Relaxed surfaces of Zn2SnGeN4 (Pmn21)

Miller indices refer to the conventional cell with roughly a = 6.6 Å, b = 5.8 Å, c = 5.4 Å. A slab's termination, or an adsorbate's site, needn't be the most stable one. Unless it was free, the lattice is the bulk crystal's, which may come from another functional.

A (113) slab (14 Ge, 56 N, 14 Sn and 28 Zn atoms), relaxed in r2SCAN with the first 40 atoms held:
112
Lattice="8.6371 0 0 2.656 13.912 0 0 0 25.4975" pbc="T T F"
N 8.023 8.592 10.705
Sn 8.681 6.629 10.844
N 1.942 0.888 11.016
Zn 3.253 13.287 10.97
N 5.123 7.657 11.063
Zn 5.603 5.673 11.243
Sn 8.813 12.328 11.366
N 7.41 0.04 11.557
Ge 2.53 4.701 11.637
N 1.979 6.487 11.579
Zn 5.682 11.316 11.788
N 6.878 12.95 11.784
Zn 8.048 3.688 12.067
N 7.428 5.619 12.129
Ge 2.563 10.296 12.202
N 3.734 11.759 12.248
N 4.258 4.637 12.348
Sn 4.917 2.674 12.486
Zn 8.126 9.331 12.612
N 1.358 3.702 12.706
N 9.471 10.845 12.658
Zn 1.839 1.717 12.885
Sn 5.048 8.373 13.008
N 6.851 2.532 13.222
N 6.302 9.996 13.199
Ge 7.402 0.745 13.279
Zn 1.917 7.36 13.431
N 3.114 8.994 13.426
Zn 6.939 13.645 13.709
N 3.663 1.663 13.771
Ge 7.436 6.341 13.844
N 8.607 7.803 13.891
N 0.494 0.681 13.99
Sn 3.808 12.631 14.128
Zn 4.362 5.376 14.254
N 5.707 6.889 14.3
N 8.887 13.658 14.348
Zn 9.368 11.674 14.528
Sn 1.284 4.417 14.65
N 2.537 6.041 14.842
Sn 4.806 0.407 6.984
Zn 8.115 1.374 7.341
N 3.552 9.809 7.273
N 6.648 2.857 7.581
Ge 2.464 8.453 7.573
N 9.479 13.897 7.566
N 5.479 2.566 7.724
N 9.38 8.726 7.696
N 1.271 1.655 7.755
Sn 5.065 6.329 7.795
Zn 8.054 7.44 7.893
Zn 4.489 13.775 8.201
N 6.256 7.898 8.299
N 3.109 6.913 8.405
Ge 10.093 12.537 8.468
Zn 1.884 5.468 8.724
N 6.378 13.577 8.764
N 8.571 5.693 8.885
Ge 7.309 4.319 8.983
Zn 6.937 11.709 9.038
N 3.189 12.494 9.017
Sn 3.864 10.507 9.121
Zn 4.396 3.423 9.367
N 5.653 4.947 9.397
N 8.886 11.556 9.41
Zn 9.37 9.564 9.545
Sn 1.282 2.374 9.653
N 2.545 3.991 9.872
N 5.774 10.434 9.919
Ge 6.284 8.611 9.962
N 7.973 2.996 10.124
Zn 6.773 1.481 10.39
Zn 3.215 7.645 10.433
Ge 3.683 0.349 10.531
N 2.569 9.579 10.475
N 4.839 1.822 10.572
N 5.76 12.481 14.826
Ge 6.303 10.711 14.923
N 7.988 5.015 15.011
Zn 6.819 3.427 15.064
Zn 3.177 9.667 15.303
N 2.544 11.561 15.371
Ge 3.711 2.347 15.531
N 4.859 3.846 15.526
N 8.038 10.597 15.626
Sn 8.583 8.59 15.826
Zn 0.633 1.337 15.931
N 1.959 2.884 15.923
N 5.102 9.723 16.006
Zn 5.618 7.77 16.258
Sn 6.164 0.501 16.355
N 7.455 2.107 16.462
N 1.937 8.436 16.47
Ge 2.525 6.64 16.64
N 4.263 1.101 16.731
N 3.811 13.68 16.926
Zn 5.729 13.477 16.957
N 7.369 7.61 17.075
Ge 2.554 12.391 17.111
Sn 5.161 4.938 17.266
N 4.253 6.711 17.273
Zn 8.076 11.645 17.371
N 9.505 12.906 17.532
Zn 1.596 3.847 17.59
Zn 8.186 5.971 17.588
N 1.458 5.694 17.758
Sn 5.054 10.768 17.829
Zn 2.287 9.54 17.897
Ge 7.881 3.08 17.978
N 6.852 4.551 18.243
N 6.455 12.054 18.24
N 3.118 11.088 18.402

A (210) slab (8 Ge, 32 N, 8 Sn and 16 Zn atoms), relaxed in r2SCAN:
64
Lattice="5.3348 0 0 0 13.1201 0 0 0 23.8871" pbc="T T F"
N 3.307 0.063 7.115
N 3.333 6.485 7.328
N 3.484 9.783 7.252
Sn 5.252 3.313 7.447
N 3.273 3.39 7.395
Zn 5.199 6.583 7.518
Zn 5.157 13.115 7.488
Ge 5.204 9.817 7.562
N 0.647 11.379 8.029
Sn 2.712 11.523 8.023
Zn 2.685 1.601 8.095
N 0.84 4.978 8.145
Ge 2.723 5.017 8.123
Zn 2.688 8.142 8.055
N 0.669 8.293 8.155
N 0.661 1.608 8.308
N 3.291 4.961 9.963
N 3.476 1.621 10.063
Ge 5.325 1.633 10.096
Zn 5.322 4.934 10.097
N 3.294 11.418 10.088
Zn 5.322 11.516 10.099
Sn 5.333 8.238 10.175
N 3.273 8.351 10.154
N 0.64 0.101 10.925
N 0.606 3.185 10.928
Zn 2.687 0.004 10.97
Sn 2.68 3.278 10.965
Zn 2.688 6.578 10.974
N 0.811 9.924 11.014
Ge 2.679 9.917 10.973
N 0.642 6.53 11.127
N 3.309 9.943 12.761
Sn 0.013 0.075 12.922
Zn 0.019 3.348 12.917
N 3.479 6.548 12.873
Ge 0.011 6.556 12.914
Zn 0.021 9.894 12.913
N 3.274 0.167 12.959
N 3.307 3.251 12.962
N 0.606 8.122 13.733
Sn 2.665 8.234 13.712
N 0.809 1.731 13.824
Ge 2.657 1.719 13.791
Zn 2.654 4.957 13.788
N 0.627 5.054 13.799
Zn 2.655 11.538 13.79
N 0.624 11.511 13.924
N 3.328 1.744 15.579
N 3.336 8.18 15.732
N 3.507 11.494 15.743
Zn 0.018 1.751 15.792
Zn 0.02 8.331 15.832
Ge 0.056 11.455 15.765
Sn 0.044 4.949 15.864
N 3.314 5.094 15.858
Ge 2.537 6.656 16.325
Sn 2.584 0.04 16.44
Zn 2.489 3.358 16.399
Zn 2.531 9.89 16.369
N 0.605 13.083 16.492
N 0.816 6.689 16.635
N 0.666 9.987 16.559
N 0.64 3.29 16.772

A (110) slab (6 Ge, 24 N, 6 Sn and 12 Zn atoms), relaxed in r2SCAN:
48
Lattice="5.3348 0 0 0 8.6371 0 0 0 26.4779" pbc="T T F"
N 3.493 6.068 7.132
N 0.654 4.339 7.53
Ge 5.222 5.96 7.459
Zn 2.57 4.459 7.712
N 3.314 0.721 8.139
N 0.645 7.333 8.375
Sn 2.713 7.49 8.438
Zn 5.169 0.511 8.467
Sn 0 3.644 9.374
N 3.273 3.771 9.444
Zn 2.69 1.797 9.63
N 0.658 1.748 9.791
N 3.287 6.7 10.362
Zn 5.323 6.781 10.405
N 0.8 4.969 10.759
Ge 2.669 4.991 10.752
Ge 0.006 1.224 11.475
N 3.486 1.233 11.456
Zn 2.693 8.031 11.766
N 0.639 8.124 11.754
N 3.303 4.432 12.425
Zn 0.012 4.352 12.533
N 0.614 2.41 12.784
Sn 2.684 2.498 12.849
Sn 0.017 7.467 13.629
N 3.282 7.555 13.694
Zn 2.68 5.613 13.945
N 0.635 5.533 14.053
N 3.307 1.842 14.724
Zn 0.025 1.934 14.712
N 0.819 0.095 15.022
Ge 2.673 0.104 15.003
Ge 0.001 4.974 15.726
N 3.468 4.996 15.719
Zn 2.656 3.184 16.073
N 0.62 3.265 16.116
N 3.326 8.217 16.686
Zn 0.023 8.168 16.848
N 0.606 6.194 17.034
Sn 2.667 6.321 17.104
Zn 2.502 0.817 18.011
Sn 0.046 2.475 18.04
N 3.313 2.632 18.103
N 0.646 0.607 18.339
Zn 5.238 5.506 18.766
N 3.322 5.626 18.948
Ge 2.555 4.006 19.019
N 0.825 3.897 19.346

A (013) slab (12 Ge, 48 N, 12 Sn and 24 Zn atoms), relaxed in r2SCAN with the first 38 atoms held:
96
Lattice="6.4874 0 0 0 17.9186 0 0 0 24.2019" pbc="T T F"
Zn 1.627 17.81 10.25
Zn 4.86 17.81 10.25
N 1.726 1.914 10.271
N 4.761 1.914 10.271
Zn 1.616 7.936 10.535
Zn 4.871 7.936 10.535
N 0 9.173 10.772
N 3.244 9.044 11.025
Sn 0 15.126 11.085
Ge 3.244 15.053 11.1
N 3.244 16.926 11.149
N 0 17.176 11.283
Ge 0 5.244 11.365
Sn 3.244 5.175 11.394
N 1.517 6.284 11.703
N 4.97 6.284 11.703
Zn 1.627 12.366 11.948
Zn 4.86 12.366 11.948
N 1.726 14.389 11.969
N 4.761 14.389 11.969
Zn 1.616 2.492 12.233
Zn 4.871 2.492 12.233
N 0 3.73 12.47
N 3.244 3.6 12.722
Ge 3.244 9.609 12.798
Sn 0 9.682 12.782
N 3.244 11.483 12.846
N 0 11.733 12.98
Ge 0 17.719 13.063
Sn 3.244 17.65 13.092
N 1.517 0.84 13.4
N 4.97 0.84 13.4
Zn 1.627 6.923 13.645
Zn 4.86 6.923 13.645
N 1.726 8.946 13.667
N 4.761 8.946 13.667
Zn 1.616 14.967 13.93
Zn 4.871 14.967 13.93
Sn 0 8.239 7.331
Zn 1.612 1.015 7.401
Zn 4.876 1.015 7.401
N 0 2.036 7.399
Sn 3.244 15.783 7.547
N 3.244 1.971 7.611
N 3.244 9.861 7.754
N 0 10.19 7.854
Ge 3.244 8.126 8.054
Ge 0 16.256 8.24
N 1.579 17.075 8.191
N 4.908 17.075 8.191
N 1.681 7.296 8.433
N 4.807 7.296 8.433
Zn 1.654 5.403 8.779
Zn 4.834 5.403 8.779
N 0 14.58 9.018
Zn 1.623 13.421 9.122
Zn 4.864 13.421 9.122
Ge 3.244 2.531 9.342
Sn 0 2.621 9.34
N 3.244 14.492 9.299
N 3.244 4.439 9.421
N 0 4.69 9.555
Ge 0 10.629 9.595
Sn 3.244 10.622 9.641
N 1.509 11.709 9.992
N 4.978 11.709 9.992
N 0 16.181 14.17
N 3.244 16.016 14.405
Ge 3.244 4.139 14.527
Sn 0 4.164 14.546
N 3.244 6.045 14.491
N 0 6.269 14.644
Ge 0 12.115 14.813
Sn 3.244 12.017 14.859
N 1.524 13.207 15.08
N 4.963 13.207 15.08
N 1.737 3.552 15.364
N 4.75 3.552 15.364
Zn 1.674 1.601 15.497
Zn 4.814 1.601 15.497
Zn 1.604 9.6 15.828
Zn 4.883 9.6 15.828
N 0 10.669 15.876
N 3.244 0.602 16.016
N 0 0.953 16.216
Ge 0 7.1 16.244
N 3.244 10.544 16.201
Ge 3.244 16.732 16.213
Sn 0 16.888 16.246
Sn 3.244 6.957 16.308
Zn 1.617 14.32 16.556
Zn 4.871 14.32 16.556
N 1.518 7.797 16.894
N 4.969 7.797 16.894
N 1.719 16.061 17.089
N 4.769 16.061 17.089

A (013) slab (12 Ge, 48 N, 12 Sn and 24 Zn atoms), relaxed in r2SCAN with the first 38 atoms held:
96
Lattice="6.4874 0 0 0 17.9186 0 0 0 24.2019" pbc="T T F"
Zn 1.627 17.81 10.25
Zn 4.86 17.81 10.25
N 1.726 1.914 10.271
N 4.761 1.914 10.271
Zn 1.616 7.936 10.535
Zn 4.871 7.936 10.535
N 0 9.173 10.772
N 3.244 9.044 11.025
Sn 0 15.126 11.085
Ge 3.244 15.053 11.1
N 3.244 16.926 11.149
N 0 17.176 11.283
Ge 0 5.244 11.365
Sn 3.244 5.175 11.394
N 1.517 6.284 11.703
N 4.97 6.284 11.703
Zn 1.627 12.366 11.948
Zn 4.86 12.366 11.948
N 1.726 14.389 11.969
N 4.761 14.389 11.969
Zn 1.616 2.492 12.233
Zn 4.871 2.492 12.233
N 0 3.73 12.47
N 3.244 3.6 12.722
Ge 3.244 9.609 12.798
Sn 0 9.682 12.782
N 3.244 11.483 12.846
N 0 11.733 12.98
Ge 0 17.719 13.063
Sn 3.244 17.65 13.092
N 1.517 0.84 13.4
N 4.97 0.84 13.4
Zn 1.627 6.923 13.645
Zn 4.86 6.923 13.645
N 1.726 8.946 13.667
N 4.761 8.946 13.667
Zn 1.616 14.967 13.93
Zn 4.871 14.967 13.93
Sn 0 8.221 7.28
Zn 1.609 1.024 7.397
Zn 4.878 1.024 7.397
N 0 2.032 7.395
Sn 3.244 15.792 7.549
N 3.244 1.952 7.623
N 3.244 9.859 7.758
N 0 10.175 7.857
Ge 3.244 8.12 8.06
Ge 0 16.261 8.241
N 1.579 17.08 8.195
N 4.908 17.08 8.195
N 1.677 7.303 8.442
N 4.81 7.303 8.442
Zn 1.653 5.409 8.781
Zn 4.834 5.409 8.781
N 0 14.582 9.018
Zn 1.623 13.423 9.12
Zn 4.865 13.423 9.12
Ge 3.244 2.531 9.344
Sn 0 2.621 9.335
N 3.244 14.493 9.299
N 3.244 4.439 9.419
N 0 4.69 9.555
Ge 0 10.627 9.595
Sn 3.244 10.623 9.644
N 1.508 11.709 9.99
N 4.979 11.709 9.99
N 0 16.181 14.172
N 3.244 16.014 14.406
Ge 3.244 4.141 14.527
Sn 0 4.166 14.545
N 3.244 6.047 14.491
N 0 6.271 14.643
Ge 0 12.114 14.808
Sn 3.244 12.006 14.866
N 1.524 13.203 15.085
N 4.963 13.203 15.085
N 1.738 3.556 15.365
N 4.75 3.556 15.365
Zn 1.673 1.605 15.5
Zn 4.814 1.605 15.5
Zn 1.612 9.593 15.83
Zn 4.876 9.593 15.83
N 0 10.625 15.802
N 3.244 0.594 15.982
N 0 0.954 16.21
Ge 0 7.094 16.248
N 3.244 10.525 16.196
Ge 3.244 16.729 16.212
Sn 0 16.887 16.247
Sn 3.244 6.953 16.312
Zn 1.617 14.321 16.556
Zn 4.871 14.321 16.556
N 1.517 7.787 16.9
N 4.97 7.787 16.9
N 1.719 16.062 17.092
N 4.768 16.062 17.092

A (102) slab (10 Ge, 40 N, 10 Sn and 20 Zn atoms), relaxed in r2SCAN with the first 28 atoms held:
80
Lattice="5.702 0 0 0 14.0287 0 0 0 26.6108" pbc="T T F"
Ge 1.87 0.003 11.447
N 4.724 5.181 11.375
Sn 3.757 7.015 11.453
N 0.978 12.388 11.454
N 3.645 13.802 12.005
Zn 4.756 1.494 12.07
Zn 0.946 8.519 12.074
N 1.859 6.711 12.193
N 0.978 1.166 12.608
Sn 1.945 3 12.687
N 4.724 8.374 12.688
Ge 3.832 10.017 12.68
N 2.057 9.788 13.239
Zn 4.756 4.505 13.307
Zn 0.946 11.509 13.303
N 3.843 2.696 13.426
N 4.724 11.181 13.842
N 0.978 4.359 13.921
Ge 1.87 6.003 13.914
Sn 3.757 13.015 13.92
Zn 0.946 0.49 14.541
N 3.645 5.773 14.472
Zn 4.756 7.494 14.537
N 1.859 12.711 14.659
Ge 3.832 1.989 15.147
N 0.978 7.166 15.075
N 4.724 0.345 15.155
Sn 1.945 9 15.154
N 1.898 8.718 7.165
Zn 0.946 10.311 7.374
N 1.83 2.618 7.837
N 4.88 10.76 7.94
Sn 2.071 4.629 7.961
Ge 3.809 12.127 7.987
N 4.553 13.768 8.183
N 2.004 11.902 8.304
N 4 4.734 8.509
Zn 0.75 13.475 8.538
Zn 4.868 6.447 8.637
Sn 3.415 1.409 8.72
Ge 1.96 8.003 8.808
N 1.098 6.269 8.861
N 3.708 7.788 9.509
Zn 4.753 9.512 9.5
Zn 0.822 2.423 9.613
N 1.775 0.638 9.731
N 0.999 9.105 10.105
N 4.635 2.349 10.158
Ge 3.856 4.032 10.225
Sn 1.904 10.96 10.229
N 2.049 3.773 10.755
Zn 0.971 5.493 10.858
N 3.829 10.716 10.932
Zn 4.751 12.454 11.096
N 2.051 1.752 15.696
Zn 0.943 3.441 15.802
N 3.867 8.721 15.823
Zn 4.74 10.533 15.814
N 4.72 3.179 16.306
Sn 3.784 5.016 16.364
N 0.972 10.367 16.355
Ge 1.866 12.013 16.415
N 3.639 11.778 16.931
Zn 4.754 13.507 17.032
N 1.871 4.708 17.145
Zn 1.02 6.551 17.115
N 0.926 13.112 17.533
N 4.739 6.466 17.611
Ge 3.795 8.152 17.626
Sn 1.911 0.857 17.68
N 2.073 7.886 18.096
Zn 0.814 9.278 18.094
N 3.871 0.776 18.161
Zn 4.767 2.445 18.467
Ge 2.101 3.694 18.687
N 4.712 9.338 18.68
N 0.986 2.325 18.814
Sn 3.914 11.218 18.978
Zn 4.334 5.453 19.134
N 3.643 3.816 19.572

A (001) slab (4 Ge, 16 N, 4 Sn and 8 Zn atoms), relaxed in r2SCAN with the first 16 atoms held:
32
Lattice="5.702 0 0 0 6.4874 0 0 0 23.0883" pbc="T T F"
Sn 3.757 0 9.814
Zn 0.946 1.627 9.816
Ge 3.832 3.244 9.807
Zn 0.946 4.86 9.816
N 4.724 1.726 10.439
N 2.057 3.244 10.411
N 4.724 4.761 10.439
N 1.859 0 10.614
Ge 1.87 0 12.475
Zn 4.756 1.616 12.484
Sn 1.945 3.244 12.482
Zn 4.756 4.871 12.484
N 3.645 0 13.079
N 0.978 1.517 13.106
N 0.978 4.97 13.106
N 3.843 3.244 13.281
Sn 2.085 3.244 6.643
Ge 1.885 0 7.253
Zn 4.83 1.63 7.474
Zn 4.83 4.857 7.474
N 3.696 0 7.653
N 1.052 1.559 7.659
N 1.052 4.928 7.659
N 3.84 3.244 7.91
Sn 3.755 0 15.237
Ge 3.824 3.244 15.189
Zn 0.914 1.664 15.338
Zn 0.914 4.824 15.338
N 2.014 3.244 15.492
N 1.792 0 15.723
N 4.715 1.727 15.685
N 4.715 4.76 15.685

A (112) slab (10 Ge, 40 N, 10 Sn and 20 Zn atoms), relaxed in r2SCAN with the first 30 atoms held:
80
Lattice="8.6371 0 0 -1.1084 10.0911 0 0 0 25.9767" pbc="T T F"
N 1.979 4.192 10.985
Ge 2.563 8.052 10.979
Ge 2.53 2.439 11.333
N 0.834 8.667 11.34
Zn -0.511 7.166 11.541
N 7.428 3.425 11.668
Zn 8.048 1.51 11.922
N 4.258 2.491 12.044
N 6.302 7.918 12.012
Sn 5.048 6.285 12.088
N 3.114 6.967 12.399
Sn 4.917 0.577 12.5
N 1.358 1.627 12.55
Zn 1.917 5.355 12.67
Zn 0.73 9.789 13.05
N -0.03 5.867 13.052
N 6.851 0.557 13.249
Ge 7.436 4.416 13.244
N 5.707 5.032 13.604
Ge 6.294 8.895 13.597
Zn 4.362 3.531 13.805
N 2.555 9.881 13.933
Zn 3.175 7.966 14.186
N 2.537 4.283 14.276
N -0.614 8.947 14.308
Sn 1.284 2.65 14.352
N 7.986 3.331 14.664
Sn 0.044 7.033 14.764
N 5.123 8.083 14.814
Zn 6.79 1.719 14.934
N 7.329 0.598 7.123
N 5.737 5.554 7.44
Sn 4.045 7.21 7.57
Sn 4.976 3.718 7.714
Zn 6.867 9.042 7.661
N 3.05 4.097 7.885
N 0.096 8.821 8.075
Zn 1.789 2.773 8.27
N -0.089 3.032 8.523
Ge 7.429 1.594 8.648
Zn 0.763 7.171 8.752
N 5.743 7.875 8.773
N 5.689 2.248 9.01
Ge 6.336 6.149 9.082
N 2.626 7.054 9.358
Zn 4.371 0.905 9.505
Zn 3.16 5.134 9.647
N 2.503 1.468 9.712
N -0.569 6.085 9.756
Sn 0.126 9.919 9.799
N 7.944 0.54 10.17
Sn 0.031 4.169 10.208
N 5.154 5.278 10.304
Zn 5.647 9.014 10.4
Zn 5.619 3.367 10.809
N 3.711 9.532 10.772
Zn 5.589 6.124 15.249
N 4.842 2.214 15.284
Ge 3.679 0.776 15.503
N 1.985 6.996 15.529
N 1.956 1.385 15.862
Ge 2.453 5.208 15.905
Zn -0.471 9.997 16.138
N 7.389 6.239 16.218
N 7.435 0.649 16.542
Zn 8.048 4.364 16.575
N 4.233 5.193 16.551
Sn 4.994 9.188 16.631
N 3.101 9.809 16.932
N 1.331 4.378 17.04
Zn 1.806 8.378 17.014
Sn 4.763 3.203 17.141
Zn 1.737 2.57 17.546
Ge 7.406 7.531 17.538
N 0.044 8.703 17.613
N 6.71 3.369 17.79
Zn 4.747 6.405 17.825
Ge 7.681 1.858 17.926
N 5.728 7.924 18.164
N 0.544 1.837 18.825

A (103) slab (12 Ge, 48 N, 12 Sn and 24 Zn atoms), relaxed in r2SCAN with the first 36 atoms held:
96
Lattice="5.702 0 0 0 20.1801 0 0 0 24.284" pbc="T T F"
N 4.724 5.132 10.284
N 0.978 15.222 10.284
Zn 0.946 8.531 10.57
Zn 4.756 18.621 10.57
N 1.859 6.751 10.909
N 3.843 16.841 10.909
Ge 1.87 0.002 10.989
Ge 3.832 10.092 10.989
N 4.724 8.462 11.197
N 0.978 18.552 11.197
Zn 4.756 1.558 11.425
Zn 0.946 11.649 11.425
N 2.057 9.932 11.571
N 3.645 20.022 11.571
Sn 1.945 3.128 11.853
Sn 3.757 13.219 11.853
N 0.978 1.299 11.999
N 4.724 11.389 11.999
Zn 4.756 4.697 12.285
Zn 0.946 14.787 12.285
N 3.843 2.917 12.624
N 1.859 13.007 12.624
Ge 1.87 6.259 12.704
Ge 3.832 16.349 12.704
N 0.978 4.628 12.912
N 4.724 14.718 12.912
Zn 4.756 7.815 13.14
Zn 0.946 17.905 13.14
N 3.645 6.099 13.286
N 2.057 16.189 13.286
Sn 1.945 9.385 13.568
Sn 3.757 19.475 13.568
N 0.978 7.555 13.714
N 4.724 17.645 13.714
Zn 0.946 0.864 14
Zn 4.756 10.954 14
Zn 4.726 5.833 7.414
Zn 0.976 15.923 7.414
N 3.701 4.265 7.455
N 2.001 14.355 7.455
N 0.889 6.076 7.738
N 4.813 16.166 7.738
Ge 1.814 7.539 7.885
Ge 3.888 17.629 7.885
Sn 3.675 0.879 8.061
N 3.644 7.465 8.141
Sn 2.027 10.969 8.061
N 2.058 17.555 8.141
Zn 4.776 9.09 8.309
Zn 0.926 19.18 8.309
N 1.016 9.07 8.469
N 4.686 19.16 8.469
N 1.858 0.497 9.158
Zn 0.873 2.216 9.154
Ge 3.785 3.829 9.216
N 3.844 10.587 9.158
Zn 4.829 12.306 9.154
Ge 1.917 13.919 9.216
N 4.659 2.188 9.453
N 1.043 12.278 9.453
Zn 0.95 5.347 9.653
Zn 4.752 15.437 9.653
N 2.022 3.664 9.856
N 3.68 13.754 9.856
Sn 3.77 6.917 10.234
Sn 1.932 17.007 10.234
N 3.87 9.209 14.246
N 1.832 19.299 14.246
Ge 3.831 2.489 14.452
Ge 1.871 12.579 14.452
N 4.722 0.832 14.589
N 0.98 10.922 14.589
Zn 0.927 3.99 14.906
Zn 4.775 14.08 14.906
N 2.048 2.269 14.985
N 3.654 12.359 14.985
N 4.741 3.74 15.413
Sn 3.793 5.561 15.378
N 0.961 13.83 15.413
Sn 1.909 15.651 15.378
N 1.824 5.419 15.84
N 3.878 15.509 15.84
Zn 0.961 7.138 15.852
Zn 4.741 17.228 15.852
Ge 3.833 8.721 16.107
Ge 1.869 18.811 16.107
N 4.741 7.14 16.243
N 0.961 17.23 16.243
Zn 0.786 10.035 16.412
Zn 4.916 20.125 16.412
N 2.048 8.669 16.459
N 3.654 18.759 16.459
N 1.008 0.034 16.95
N 4.694 10.124 16.95
Sn 1.992 1.827 17.078
Sn 3.71 11.917 17.078

A (012) slab (10 Ge, 40 N, 10 Sn and 20 Zn atoms), relaxed in r2SCAN with the first 29 atoms held:
80
Lattice="6.4874 0 0 0 12.5901 0 0 0 25.9285" pbc="T T F"
Zn 1.627 5.438 10.963
Zn 4.86 5.438 10.963
Ge 0 10.893 11.346
Sn 3.244 10.828 11.384
N 1.517 11.968 11.54
N 4.97 11.968 11.54
N 3.244 4.684 11.972
N 0 4.95 12.071
Ge 3.244 2.821 12.177
Sn 0 2.892 12.152
Zn 1.616 8.283 12.577
Zn 4.871 8.283 12.577
N 0 9.541 12.645
N 3.244 9.447 12.912
N 1.726 2.281 13.127
N 4.761 2.281 13.127
Zn 1.627 0.273 13.379
Zn 4.86 0.273 13.379
Ge 0 5.728 13.762
Sn 3.244 5.663 13.8
N 1.517 6.804 13.956
N 4.97 6.804 13.956
N 3.244 12.109 14.388
N 0 12.375 14.487
Ge 3.244 10.247 14.593
Sn 0 10.317 14.568
Zn 1.616 3.118 14.993
Zn 4.871 3.118 14.993
N 0 4.377 15.061
Sn 0 0.689 6.902
N 3.244 2.382 7.153
N 0 2.695 7.237
Ge 3.244 0.71 7.709
N 0 7.244 7.83
Zn 1.57 6.179 7.973
Zn 4.917 6.179 7.973
N 3.244 7.076 8.124
N 1.677 12.54 8.196
N 4.81 12.54 8.196
Zn 1.653 10.706 8.77
Zn 4.834 10.706 8.77
Ge 0 3.428 8.876
Sn 3.244 3.447 8.891
N 1.508 4.531 9.123
N 4.979 4.531 9.123
N 3.244 9.824 9.534
N 0 10.097 9.643
Ge 3.244 7.92 9.732
Sn 0 8.014 9.702
Zn 1.583 0.889 10.156
Zn 4.904 0.889 10.156
N 0 2.113 10.251
N 3.244 2.035 10.475
N 1.725 7.462 10.745
N 4.762 7.462 10.745
N 3.244 4.313 15.385
N 1.734 9.716 15.534
N 4.753 9.716 15.534
Zn 1.627 7.766 15.689
Zn 4.86 7.766 15.689
Ge 0 0.451 16.242
Sn 3.244 0.3 16.31
N 1.541 1.574 16.342
N 4.947 1.574 16.342
N 3.244 7.007 16.77
N 0 7.285 16.876
Sn 0 5.244 17.01
Ge 3.244 5.173 17.067
N 0 11.909 17.602
Zn 1.645 2.807 17.713
Zn 4.842 2.807 17.713
N 1.715 4.634 18.022
N 4.772 4.634 18.022
Zn 1.57 11.003 18.035
Zn 4.918 11.003 18.035
N 3.244 11.861 18.021
Sn 3.244 8.434 18.223
Ge 0 8.396 18.307
N 1.504 9.14 18.915
N 4.984 9.14 18.915

A (101) slab (12 Ge, 48 N, 12 Sn and 24 Zn atoms), relaxed in r2SCAN with the first 36 atoms held:
96
Lattice="8.3992 0 0 0 11.404 0 0 0 26.6415" pbc="T T F"
Sn 6.705 1.945 11.26
Sn 2.506 3.757 11.26
Sn 6.705 7.647 11.26
Sn 2.506 9.459 11.26
N 1.998 1.859 11.878
N 6.198 3.843 11.878
N 1.998 7.561 11.878
N 6.198 9.545 11.878
Zn 3.761 0.946 12.296
Zn 7.961 4.756 12.296
Zn 3.761 6.648 12.296
Zn 7.961 10.458 12.296
N 7.642 0.978 12.839
N 3.442 4.724 12.839
N 7.642 6.68 12.839
N 3.442 10.426 12.839
Ge 0.816 1.87 13.315
Ge 5.016 3.832 13.315
Ge 0.816 7.572 13.315
Ge 5.016 9.534 13.315
N 4.632 2.057 13.782
N 0.432 3.645 13.782
N 4.632 7.759 13.782
N 0.432 9.347 13.782
Zn 6.258 0.946 14.349
Zn 2.059 4.756 14.349
Zn 6.258 6.648 14.349
Zn 2.059 10.458 14.349
N 1.587 0.978 14.767
N 5.786 4.724 14.767
N 1.587 6.68 14.767
N 5.786 10.426 14.767
Sn 3.317 1.945 15.381
Sn 7.517 3.757 15.381
Sn 3.317 7.647 15.381
Sn 7.517 9.459 15.381
Sn 1.295 1.719 7.241
Sn 5.494 3.983 7.241
N 5.437 2.014 7.811
N 1.237 3.688 7.811
N 5.462 7.728 7.765
N 1.263 9.378 7.765
Zn 6.867 0.838 8.291
Zn 2.667 4.864 8.291
Zn 6.92 6.715 8.383
Zn 2.721 10.391 8.383
N 2.662 0.929 8.684
N 6.861 4.773 8.684
N 2.695 6.696 8.778
N 6.895 10.41 8.778
Ge 4.223 7.629 9.125
Ge 0.024 9.477 9.125
Ge 4.197 1.869 9.153
Ge 8.397 3.833 9.153
N 8.015 2.024 9.627
N 3.815 3.678 9.627
N 8.046 7.708 9.676
N 3.847 9.398 9.676
Zn 1.241 0.918 10.244
Zn 5.441 4.784 10.244
Zn 1.291 6.665 10.173
Zn 5.491 10.441 10.173
N 4.973 0.986 10.638
N 0.773 4.716 10.638
N 4.974 6.707 10.658
N 0.775 10.399 10.658
N 6.959 1.851 16.028
N 2.759 3.851 16.028
N 6.975 7.596 16.029
N 2.775 9.51 16.029
Zn 0.328 6.715 16.197
Zn 4.527 10.391 16.197
Zn 0.362 1.045 16.406
Zn 4.561 4.657 16.406
N 4.245 0.863 16.896
N 0.046 4.839 16.896
N 4.327 6.674 16.958
N 0.127 10.432 16.958
Ge 5.756 1.862 17.521
Ge 1.557 3.84 17.521
Ge 5.847 7.624 17.535
Ge 1.647 9.482 17.535
N 0.973 2.195 17.918
N 5.173 3.507 17.918
N 1.326 7.697 17.896
N 5.525 9.409 17.896
Zn 2.911 6.455 18.224
Zn 7.11 10.651 18.224
Zn 1.741 0.825 18.747
Zn 5.941 4.877 18.747
Sn 0.153 6.157 18.751
Sn 4.352 10.949 18.751
N 6.073 0.683 18.985
N 1.873 5.019 18.985
N 6.57 6.624 18.989
N 2.371 10.482 18.989
